Relaxed structures from a DFT study of an O vacancy near the interface of amorphous Al2O3 on amorphous In3GaZn2O8

They can include metastable forms and reference structures, such as a clean host or a free molecule. Learned potentials proposed many of the starting structures, and made any amorphous part.

A periodic cell (Al52Ga10In30O157Zn20, charge +2), relaxed in r2SCAN:
269
Lattice="11 0 0 0 11 0 0 0 26.1985" pbc="T T T"
O 0.308 10.043 0.231
O 7.519 9.453 0.322
In 8.215 3.526 0.398
O 5.433 7.096 0.414
In 2.513 3.741 0.658
Zn 6.919 0.239 0.834
Zn 3.584 0.351 0.809
O 9.166 5.209 0.981
Ga 5.682 5.262 1.017
In 3.439 7.445 1.132
In 9.4 9.121 1.102
O 5.987 3.248 1.167
O 1.315 7.728 1.18
O 3.817 5.211 1.438
In 0.049 6.042 1.427
O 9.164 2.252 1.71
Zn 0.027 2.428 1.651
O 3.271 9.669 1.747
O 3.298 2.06 1.932
Zn 1.338 9.728 1.959
O 1.014 3.981 2.291
O 9.438 7.49 2.415
O 5.834 0.133 2.459
O 0.863 0.797 2.567
O 8.847 10.55 2.573
O 6.489 5.708 2.709
Zn 8.422 5.745 2.697
In 5.329 2.152 2.803
O 3.987 7.269 3.169
Zn 4.129 5.197 3.425
Ga 10.316 0.118 3.516
Ga 2.33 1.558 3.472
Zn 8.871 2.777 3.52
O 0.576 6.524 3.621
O 0.223 9.452 3.611
In 4.307 9.496 3.559
O 7.168 2.014 3.926
O 9.431 4.555 3.998
Ga 10.199 7.746 4.111
In 7.27 10.734 4.131
O 4.707 3.542 4.238
O 6.16 8.959 4.241
O 3.539 0.394 4.28
In 0.648 4.451 4.326
Zn 2.327 7.133 4.255
O 10.07 1.562 4.592
In 6.4 6.914 4.553
O 2.655 5.314 4.84
O 1.784 2.6 4.891
O 8.533 7.162 5.011
O 2.965 8.727 5.177
Zn 1.201 9.509 5.312
O 8.868 10.218 5.54
In 6.335 2.89 5.635
O 6.85 5.006 5.682
O 6.343 0.555 5.949
O 10.861 8.131 5.886
Zn 4.291 0.554 6.038
In 8.952 5.057 6.035
In 3.188 3.889 6.157
O 0.085 4.837 6.321
O 5.182 6.934 6.27
In 9.181 1.098 6.439
Zn 1.209 1.589 6.498
O 4.542 2.4 6.668
O 8.175 2.994 6.76
In 8.89 8.46 6.795
O 1.345 10.661 6.796
Zn 0.404 6.582 7.026
In 3.89 8.268 7.056
Zn 5.863 5.473 7.317
O 10.684 1.769 7.62
O 9.377 6.49 7.637
O 4.347 10.31 7.579
O 2.122 2.887 7.705
O 1.805 7.778 7.819
O 7.176 8.835 7.935
In 6.434 10.83 7.938
O 4.209 4.741 8.132
Ga 0.973 9.505 8.14
O 8.344 0.581 8.334
O 10.2 9.224 8.726
In 3.972 2.619 8.753
In 7.793 2.784 8.842
O 5.947 1.72 8.937
O 6.863 4.876 8.963
In 0.436 3.015 9.066
Zn 8.717 5.595 9.213
O 4.398 8.033 9.166
O 9.51 3.848 9.659
Zn 2.321 7.518 9.739
In 6.562 8.133 9.77
O 1.821 9.692 9.772
In 3.955 10.114 9.759
In 9.408 0.078 10.013
O 3.331 1.078 9.998
In 4.924 5.247 10.09
Ga 10.199 8.046 10.225
O 8.529 7.234 10.327
O 10.911 1.387 10.438
O 1.983 3.654 10.359
O 6.052 10.104 10.39
O 0.558 6.88 10.512
Zn 1.58 0.501 10.648
O 8.001 1.63 10.823
O 4.705 3.299 10.786
Zn 6.005 1.732 10.928
O 3.241 6.316 10.985
O 6.028 6.666 11.244
O 10.063 9.538 11.42
Ga 3.118 2.819 11.715
In 1.472 5.238 11.665
In 9.309 2.876 11.776
O 3.633 9.551 11.885
Zn 7.91 6.36 12.046
In 4.366 7.51 12.314
O 2.194 1.302 12.379
O 0.049 3.689 12.354
Zn 5.531 10.371 12.405
O 8.12 4.533 12.516
O 5.315 1.238 12.665
O 2.971 4.226 12.927
O 8.58 7.771 13.22
Ga 9.902 9.018 13.157
O 10.012 1.242 13.268
O 5.71 8.71 13.296
Ga 0.809 1.529 13.543
O 0.637 5.802 13.586
In 2.568 9.799 13.605
O 2.889 7.625 13.771
O 5.79 3.967 14.005
Al 10.958 4.254 14.003
Ga 5.933 2.127 14.138
Al 7.613 4.289 14.216
O 0.441 8.569 14.19
Zn 4.08 4.705 14.442
Al 1.362 7.07 14.4
O 7.73 2.493 14.505
In 7.292 8.749 14.543
O 1.39 0.099 14.658
O 0.918 2.951 14.725
O 6.816 10.882 14.721
O 9.336 9.821 14.839
O 9.506 4.508 14.907
In 8.933 0.921 15.058
O 7.417 5.756 15.287
O 4.68 6.491 15.537
O 3.113 9.409 15.663
Al 10.518 8.852 15.797
O 5.19 1.714 15.876
Al 9.063 5.84 16.003
O 1.973 6.65 16.008
Al 3.494 7.685 16.016
O 3.256 3.938 16.14
O 9.963 7.285 16.127
Al 6.055 0.247 16.255
Al 0.892 2.507 16.42
O 6.937 8.033 16.408
Al 1.977 10.639 16.362
Al 6.142 6.195 16.474
O 10.182 1.924 16.604
Al 2.104 5.07 16.812
O 2.066 1.323 16.909
O 0.491 9.744 16.93
Al 4.558 3.037 16.962
O 0.618 4.139 17.103
O 5.79 4.276 17.071
O 7.682 10.889 17.171
O 5.311 10.017 17.277
Al 9.523 3.303 17.525
O 8.821 4.915 17.494
Al 6.923 9.259 17.618
O 3.758 7.799 17.849
O 7.832 2.662 17.852
Al 7.171 4.399 18.181
O 6.673 6.208 18.173
O 2.609 10.362 18.183
Al 4.077 9.451 18.403
Al 7.814 1.079 18.545
O 4.2 2.162 18.478
O 2.454 5.334 18.504
Al 0.824 9.605 18.724
Al 2.558 1.231 18.772
O 1.378 2.551 19.017
Al 2.78 6.954 19.1
O 10.084 3.366 19.232
Al 1.06 4.324 19.201
O 1.357 7.975 19.196
O 6.334 0.555 19.296
O 6.926 8.733 19.257
O 10.147 9.053 19.314
O 10.947 5.679 19.432
O 9.281 0.812 19.46
O 0.737 0.173 19.625
Al 10.836 1.795 19.68
Al 7.186 6.976 19.657
O 7.559 4.462 19.944
Al 10.626 7.378 19.907
Al 4.99 1.557 20.049
Al 9.355 4.967 20.007
O 8.866 6.762 20.047
O 4.517 9.466 20.11
Al 9.438 10.27 20.348
O 3.323 0.884 20.434
Al 6.271 10.003 20.479
O 3.522 6.714 20.681
O 6.05 6.348 20.895
O 5.838 2.82 21.038
O 1.766 4.316 20.981
O 7.922 10.245 21.17
Al 6.265 4.584 21.276
O 0.343 1.862 21.406
Al 0.883 0.156 21.532
O 5.502 0.366 21.529
O 1.994 9.806 21.55
Al 3.73 10.386 21.537
O 0.131 7.376 21.617
O 9.842 4.603 21.677
Al 2.903 5.452 21.742
Al 4.947 7.452 21.794
O 10.361 10.345 21.816
O 6.168 8.774 22.004
Al 1.306 3.071 22.157
Al 6.468 1.679 22.347
O 4.304 4.547 22.325
Al 1.647 8.152 22.415
Al 0.092 5.745 22.57
O 3.571 8.408 22.602
O 8.126 2.272 22.73
O 7.184 4.823 22.841
Al 7.538 9.577 22.754
O 1.872 6.329 22.869
O 2.686 2.343 23.036
Al 8.804 4.054 23.01
O 0.634 4.059 23.398
O 3.905 10.88 23.373
O 0.943 0.348 23.512
Al 4.073 3.311 23.539
Al 10.418 9.988 23.522
O 5.112 6.723 23.583
O 8.944 8.883 23.564
O 7.03 0.082 23.662
O 5.515 2.295 23.741
O 9.795 5.869 23.812
Al 2.573 0.809 23.94
O 0.691 8.756 23.895
Al 6.488 5.788 24.161
Al 4.097 8.046 24.238
Al 8.463 1.45 24.297
Al 5.368 10.883 24.387
Al 9.206 7.345 24.477
O 9.304 3.349 24.637
O 9.773 0.311 24.651
O 7.492 7.094 24.863
O 5.364 9.161 24.857
Al 0.017 3.869 25.012
O 3.934 3.37 25.319
Al 0.469 0.611 25.43
O 2.782 8.014 25.365
O 6.404 4.613 25.487
O 2.287 0.61 25.623
Al 5.632 2.614 25.62
Al 0.976 8.373 25.649
O 7.402 1.801 25.69
Al 6.513 8.225 25.837
O 5.148 0.788 25.903
O 0.435 2.349 25.896
O 10.223 7.732 25.857
O 0.967 4.98 26.003

A periodic cell (Al52Ga10In30O157Zn20, charge +2), relaxed in r2SCAN:
269
Lattice="11 0 0 0 11 0 0 0 26.1985" pbc="T T T"
O 0.32 10.063 0.228
O 7.538 9.482 0.302
In 8.241 3.541 0.399
O 5.434 7.13 0.41
In 2.529 3.739 0.651
Zn 3.619 0.337 0.786
Zn 6.942 0.266 0.813
O 9.173 5.224 0.992
Ga 5.698 5.29 1.012
In 3.427 7.445 1.127
In 9.404 9.112 1.104
O 6.019 3.267 1.151
O 1.299 7.737 1.172
O 3.832 5.214 1.423
In 0.062 6.035 1.429
Zn 0.041 2.416 1.64
O 9.177 2.241 1.699
O 3.28 9.667 1.741
O 3.318 2.045 1.919
Zn 1.346 9.725 1.96
O 1.021 3.978 2.271
O 5.85 0.129 2.432
O 9.448 7.489 2.424
O 0.874 0.784 2.557
O 8.865 10.53 2.582
O 6.497 5.718 2.706
Zn 8.435 5.737 2.721
In 5.359 2.148 2.771
O 3.954 7.256 3.164
Zn 4.134 5.184 3.416
Ga 10.342 0.091 3.514
Ga 2.359 1.526 3.457
Zn 8.884 2.727 3.525
O 0.575 6.502 3.625
O 0.252 9.433 3.636
In 4.29 9.453 3.569
O 7.175 1.969 3.928
O 9.434 4.512 3.999
Ga 10.205 7.729 4.127
In 7.275 10.693 4.125
O 4.721 3.522 4.208
O 6.16 8.923 4.203
O 3.531 0.344 4.293
In 0.649 4.424 4.314
Zn 2.321 7.104 4.284
O 10.056 1.503 4.607
In 6.418 6.892 4.574
O 2.662 5.277 4.829
O 1.779 2.563 4.862
O 8.548 7.116 5.019
O 2.971 8.689 5.218
Zn 1.207 9.473 5.352
In 6.337 2.867 5.616
O 8.85 10.134 5.562
O 6.857 4.978 5.67
O 10.867 8.082 5.912
Zn 4.332 0.489 6.038
O 6.369 0.479 5.973
In 8.961 4.988 6.048
In 3.163 3.838 6.148
O 0.102 4.791 6.313
O 5.196 6.925 6.294
In 9.139 1.014 6.448
Zn 1.196 1.522 6.455
O 4.553 2.356 6.617
O 8.153 2.93 6.748
In 8.895 8.384 6.832
O 1.298 10.602 6.858
Zn 0.403 6.522 7.048
In 3.879 8.224 7.108
Zn 5.861 5.433 7.305
O 10.654 1.8 7.517
O 4.336 10.278 7.62
O 2.138 2.771 7.676
O 9.375 6.408 7.657
O 1.802 7.705 7.856
O 7.181 8.735 7.973
In 6.456 10.74 7.976
O 4.179 4.692 8.091
Ga 0.943 9.414 8.18
O 8.369 0.517 8.391
In 3.99 2.534 8.685
In 7.782 2.706 8.835
O 10.194 9.129 8.808
O 5.935 1.639 8.93
O 6.849 4.783 8.916
In 0.378 2.91 9.037
Zn 8.681 5.526 9.238
O 4.362 7.993 9.239
O 9.462 3.762 9.668
Zn 2.33 7.453 9.79
In 6.589 8.072 9.839
O 1.85 9.611 9.796
In 3.967 10.097 9.796
In 4.9 5.163 10.049
O 3.242 1.067 10.071
In 9.305 10.972 10.156
O 1.904 3.522 10.294
Ga 10.195 7.963 10.325
O 6.084 10.093 10.294
O 10.851 1.289 10.425
O 8.532 7.129 10.403
O 0.592 6.83 10.579
Zn 1.441 0.312 10.665
O 4.686 3.219 10.695
O 7.966 1.563 10.894
Zn 6.015 1.752 10.953
O 3.243 6.233 11.082
O 6.021 6.509 11.168
Ga 3.083 2.495 11.485
O 9.98 9.408 11.539
In 1.489 5.094 11.624
In 9.235 2.88 11.836
O 3.724 9.522 11.934
Zn 7.868 6.295 12.142
In 4.449 7.507 12.25
O 10.843 3.977 12.331
O 2.11 1.036 12.42
Zn 5.708 10.331 12.399
O 7.844 4.401 12.493
O 5.207 1.164 12.634
O 2.841 3.792 12.752
O 6.153 8.539 12.804
O 10.004 1.405 13.323
Ga 9.855 8.872 13.33
O 8.653 7.464 13.478
Ga 0.784 1.512 13.629
In 2.829 10.205 13.619
O 1.101 5.671 13.723
Al 10.976 4.344 14.031
O 3.27 7.684 13.993
Ga 5.89 1.827 14.229
O 5.588 3.712 14.18
Al 7.399 4.123 14.184
Zn 3.713 3.976 14.345
Al 1.632 7.147 14.306
O 0.432 8.425 14.263
O 7.664 2.353 14.503
In 7.239 8.719 14.541
O 9.008 9.927 14.566
O 6.223 10.629 14.643
O 1.327 0.086 14.713
O 0.926 3.003 14.705
O 9.45 4.61 14.81
In 9.058 0.94 15.196
O 7.154 5.596 15.263
O 3.231 9.605 15.667
Al 3.83 7.893 15.806
Al 8.857 5.862 15.887
O 5.75 7.806 15.908
O 5.143 1.561 15.994
O 3.972 6.068 15.98
O 1.636 7.046 16.1
Al 0.093 8.173 16.101
O 3.097 3.673 16.189
O 9.602 7.365 16.241
Al 6.076 0.08 16.326
Al 5.724 5.817 16.325
Al 1.929 10.672 16.382
Al 1.081 2.753 16.468
O 10.293 2.132 16.627
Al 2.396 5.336 16.704
O 7.765 0.291 16.832
O 2.002 1.336 16.961
Al 4.476 2.867 17.006
O 0.562 9.625 16.96
O 0.828 4.417 17.084
O 5.633 4.207 17.198
O 8.692 4.949 17.404
O 5.414 9.893 17.412
Al 9.431 3.352 17.523
Al 5.962 8.159 17.707
O 7.774 2.729 17.925
O 6.518 6.425 17.934
O 4.03 7.927 17.958
Al 7.121 4.379 18.143
O 2.588 10.422 18.217
Al 7.8 1.067 18.423
O 2.652 5.476 18.462
Al 4.068 9.652 18.495
O 4.139 2.115 18.552
Al 2.461 1.274 18.843
Al 0.883 9.665 18.759
O 1.344 2.69 18.972
Al 1.206 4.489 19.038
Al 2.913 7.066 19.123
O 6.338 0.538 19.225
O 9.976 3.447 19.204
O 1.458 8.028 19.178
O 6.739 8.54 19.252
O 9.282 0.85 19.377
O 0.015 5.743 19.397
O 10.253 9.108 19.357
O 0.776 0.302 19.585
Al 10.8 1.913 19.636
Al 7.209 6.826 19.687
O 7.463 4.765 19.847
Al 10.682 7.431 19.899
Al 9.415 5.038 19.965
O 8.924 6.817 19.984
Al 5.009 1.547 20.067
O 4.483 9.54 20.177
Al 9.458 10.334 20.296
Al 6.287 9.973 20.389
O 3.289 0.934 20.517
O 3.545 6.813 20.735
O 1.833 4.403 20.934
O 6.008 6.389 20.932
O 5.9 2.867 20.984
O 7.935 10.179 21.064
Al 6.169 4.635 21.324
O 0.344 1.96 21.361
Al 0.897 0.254 21.517
O 5.563 0.417 21.491
O 1.96 9.849 21.524
O 9.835 4.67 21.642
O 0.156 7.419 21.611
Al 3.712 10.427 21.584
Al 2.931 5.52 21.751
Al 4.951 7.537 21.819
O 10.345 10.477 21.789
O 6.157 8.835 22.031
Al 1.331 3.16 22.095
Al 6.512 1.726 22.317
O 4.353 4.585 22.294
Al 1.656 8.21 22.415
Al 0.101 5.798 22.558
O 3.566 8.507 22.632
O 8.163 2.332 22.707
Al 7.559 9.626 22.695
O 7.178 4.87 22.835
O 1.891 6.383 22.88
O 2.689 2.433 23.025
Al 8.822 4.136 23.004
O 0.632 4.118 23.358
O 3.93 10.974 23.362
O 0.973 0.42 23.477
Al 4.101 3.354 23.526
O 8.96 8.93 23.515
Al 10.424 10.043 23.48
O 7.066 0.128 23.618
O 5.087 6.768 23.592
O 5.55 2.352 23.709
O 9.771 5.917 23.77
Al 2.591 0.896 23.932
O 0.694 8.818 23.884
Al 6.48 5.838 24.159
Al 8.505 1.508 24.271
Al 4.089 8.099 24.258
Al 9.197 7.398 24.444
Al 5.403 10.927 24.36
O 9.801 0.35 24.63
O 9.331 3.393 24.624
O 7.486 7.148 24.842
O 5.355 9.215 24.868
Al 0.053 3.878 24.985
O 3.954 3.391 25.302
Al 0.492 0.622 25.418
O 2.769 8.044 25.37
O 6.409 4.654 25.477
O 2.309 0.627 25.609
Al 5.661 2.651 25.599
Al 0.965 8.405 25.641
O 7.43 1.837 25.66
O 10.216 7.761 25.828
Al 6.509 8.268 25.833
O 5.177 0.828 25.878
O 0.461 2.364 25.879
O 0.986 4.991 25.987

A periodic cell (Al52Ga10In30O157Zn20), relaxed in r2SCAN:
269
Lattice="11 0 0 0 11 0 0 0 26.1985" pbc="T T T"
O 0.371 10.102 0.191
In 8.311 3.477 0.3
O 7.522 9.422 0.258
In 2.541 3.751 0.599
O 5.574 7.09 0.614
Zn 6.884 0.183 0.825
Zn 3.568 0.37 0.769
O 9.256 5.17 0.977
Ga 5.742 5.203 1.054
In 3.499 7.438 1.093
In 9.386 9.123 1.124
O 5.956 3.156 1.155
O 1.348 7.748 1.176
O 3.858 5.199 1.415
In 0.115 6.04 1.426
Zn 0.046 2.482 1.563
O 9.18 2.254 1.71
O 3.289 9.694 1.72
O 3.301 2.067 1.903
Zn 1.35 9.733 1.941
O 1.035 4.018 2.264
O 9.432 7.488 2.443
O 5.851 0.11 2.465
O 0.867 0.838 2.535
O 8.853 10.544 2.584
Zn 8.47 5.704 2.673
In 5.327 2.127 2.824
O 6.54 5.61 2.767
O 3.974 7.283 3.151
Ga 2.343 1.572 3.446
Zn 4.147 5.213 3.406
Ga 10.347 0.145 3.477
Zn 8.876 2.764 3.524
In 4.328 9.497 3.537
O 0.591 6.547 3.628
O 0.245 9.477 3.613
O 7.17 1.995 3.946
O 9.456 4.536 4.022
Ga 10.201 7.752 4.141
O 4.726 3.56 4.231
O 6.186 8.943 4.211
In 7.296 10.722 4.176
O 3.586 0.429 4.254
In 0.666 4.47 4.318
Zn 2.345 7.163 4.273
O 10.034 1.522 4.605
In 6.459 6.907 4.568
O 2.679 5.333 4.821
O 1.794 2.616 4.859
O 8.565 7.165 5.069
O 3.002 8.76 5.194
Zn 1.221 9.512 5.33
In 6.369 2.91 5.65
O 8.847 10.182 5.626
O 6.878 5.022 5.707
O 10.887 8.139 5.903
Zn 4.339 0.549 6.032
O 6.384 0.534 5.997
In 3.219 3.907 6.134
In 8.991 5.049 6.072
O 0.136 4.875 6.322
O 5.236 7 6.297
In 9.184 1.066 6.494
Zn 1.248 1.603 6.479
O 4.568 2.41 6.626
O 8.192 2.996 6.778
O 1.281 10.683 6.813
In 8.912 8.452 6.906
Zn 0.444 6.611 7.055
In 3.947 8.323 7.113
Zn 5.907 5.533 7.341
O 10.692 1.945 7.498
O 4.332 10.366 7.599
O 2.177 2.891 7.682
O 9.416 6.473 7.679
O 1.866 7.806 7.841
In 6.476 10.839 8.014
O 4.236 4.78 8.11
O 7.229 8.823 8.111
Ga 0.984 9.507 8.165
O 8.416 0.61 8.442
In 4.035 2.645 8.71
O 10.241 9.176 8.745
O 5.996 1.82 8.891
In 7.841 2.843 8.884
In 0.43 3.068 9.005
O 6.899 4.897 8.958
Zn 8.686 5.698 9.288
O 4.415 8.143 9.278
O 9.547 3.947 9.707
Zn 2.425 7.571 9.777
O 1.837 9.746 9.795
In 3.952 10.207 9.823
O 3.269 1.181 10.025
In 4.968 5.245 10.089
In 6.64 8.352 10.074
O 6.044 10.411 10.172
In 9.306 0.177 10.266
O 1.871 3.695 10.345
Ga 10.254 8.112 10.308
O 10.883 1.473 10.408
O 8.593 7.276 10.475
O 0.658 6.984 10.553
Zn 1.489 0.49 10.651
O 4.683 3.305 10.745
Zn 6.029 1.626 10.902
O 8.018 1.804 10.899
O 3.315 6.339 11.042
O 6.086 6.598 11.229
O 10.014 9.553 11.521
Ga 3.064 2.706 11.559
In 1.524 5.315 11.634
In 9.391 3.138 11.812
O 3.635 9.53 12.01
Zn 7.928 6.421 12.197
O 2.117 1.269 12.342
In 4.562 7.556 12.316
O 10.861 4.467 12.54
O 7.946 4.552 12.525
O 6.325 8.885 12.457
O 5.179 1.334 12.638
O 2.792 4.069 12.813
Zn 5.21 10.465 12.824
O 10.004 1.602 13.215
Ga 9.921 8.954 13.325
O 8.464 7.759 13.505
Ga 0.8 1.408 13.568
In 2.294 9.346 13.606
O 0.502 8.168 13.845
O 3.374 7.502 13.947
Al 7.336 9.125 13.924
O 5.594 3.984 14.134
Ga 5.745 2.153 14.156
Al 7.487 4.197 14.194
Al 0.044 4.256 14.269
Zn 3.746 4.577 14.289
O 8.84 10.13 14.266
O 7.564 2.407 14.398
O 1.055 10.821 14.481
O 6.15 10.242 14.633
O 0.896 2.799 14.736
O 9.405 4.397 14.935
O 1.151 5.469 14.871
In 9.041 1.123 15.106
O 7.241 5.59 15.336
Al 0.633 7.112 15.302
O 3.011 9.439 15.63
O 5.115 1.54 15.825
O 3.933 5.765 15.834
Al 3.636 7.677 15.784
Al 8.906 5.768 15.946
O 5.531 7.625 15.9
O 10.025 7.082 15.964
Al 5.994 0 16.197
Al 1.679 10.494 16.187
O 2.887 3.508 16.283
Al 5.7 5.8 16.269
Al 1.156 2.584 16.5
Al 2.205 5.223 16.505
O 1.957 7.137 16.465
O 10.279 1.963 16.65
O 7.668 0.389 16.685
O 2.033 1.091 16.808
Al 4.426 2.852 16.888
In 9.133 8.922 16.98
O 0.276 9.725 16.968
O 5.648 4.137 17.138
O 0.478 4.174 17.148
O 5.334 9.883 17.383
Al 9.691 3.443 17.474
O 8.797 5.022 17.536
Al 6.02 8.141 17.542
O 7.922 2.79 17.852
O 6.538 6.356 17.912
O 4.01 7.803 17.963
Al 7.159 4.378 18.08
Al 7.812 1.123 18.299
O 2.449 5.285 18.311
O 2.511 10.287 18.306
O 4.182 2.002 18.402
Al 4.002 9.484 18.453
Al 2.552 1.134 18.652
Al 0.794 9.588 18.671
O 1.34 2.454 18.809
Al 2.679 6.938 18.815
Al 1.068 4.318 19.015
O 6.396 0.523 19.185
O 1.3 7.969 19.176
O 6.662 8.497 19.209
O 9.224 0.812 19.331
O 10.08 3.394 19.267
O 10.08 9.011 19.264
O 10.983 5.672 19.489
Al 10.805 1.772 19.586
Al 7.149 6.777 19.632
O 0.577 0.079 19.686
O 7.409 4.714 19.841
Al 5.031 1.52 19.934
Al 10.633 7.371 19.912
Al 9.356 4.986 19.975
O 8.861 6.77 19.981
O 4.466 9.388 20.201
Al 6.336 9.957 20.314
Al 9.494 10.325 20.279
O 3.328 0.881 20.371
O 3.404 6.749 20.445
O 1.847 4.235 20.809
O 5.853 2.829 20.915
O 5.891 6.389 20.855
O 7.953 10.113 21.052
O 0.377 1.87 21.317
Al 6.064 4.641 21.279
Al 4.762 7.75 21.257
O 5.527 0.363 21.424
Al 0.859 0.151 21.545
Al 2.907 5.468 21.535
Al 3.737 10.507 21.51
O 0.079 7.418 21.632
O 2.036 9.828 21.6
O 9.701 4.669 21.708
O 10.323 10.36 21.827
Al 1.374 3.068 22.048
O 6.115 8.755 21.962
Al 6.395 1.711 22.246
O 4.319 4.56 22.16
Al 1.661 8.123 22.386
Al 0.096 5.739 22.53
O 3.583 8.204 22.572
Al 7.542 9.46 22.642
O 8.095 2.119 22.68
O 1.876 6.275 22.708
O 7.115 4.754 22.797
Al 8.678 3.853 22.894
O 2.759 2.375 22.964
O 0.662 4.044 23.268
O 3.926 10.874 23.335
O 0.972 0.402 23.486
Al 4.103 3.404 23.495
O 8.942 8.8 23.509
Al 10.4 9.913 23.505
O 7.018 10.935 23.635
O 5.548 2.368 23.669
Al 2.613 0.867 23.906
O 0.721 8.752 23.881
O 10.123 5.924 23.994
O 4.983 6.351 24.089
Al 8.321 1.179 24.223
Al 6.531 5.673 24.225
Al 4.105 7.814 24.195
Al 5.361 10.704 24.37
O 9.263 3.487 24.536
Al 9.271 7.321 24.505
O 9.761 0.242 24.599
O 7.556 7.007 24.848
O 5.352 9 24.811
Al 10.964 4.078 24.876
O 3.983 3.378 25.275
O 2.795 8.004 25.345
Al 0.462 0.686 25.355
O 2.293 0.763 25.592
O 7.42 1.726 25.646
Al 5.657 2.571 25.591
O 6.562 4.513 25.559
Al 1.005 8.412 25.65
O 5.153 0.717 25.82
O 0.324 2.436 25.794
Al 6.538 8.131 25.815
O 10.229 7.819 25.888
O 1.04 5.011 25.957
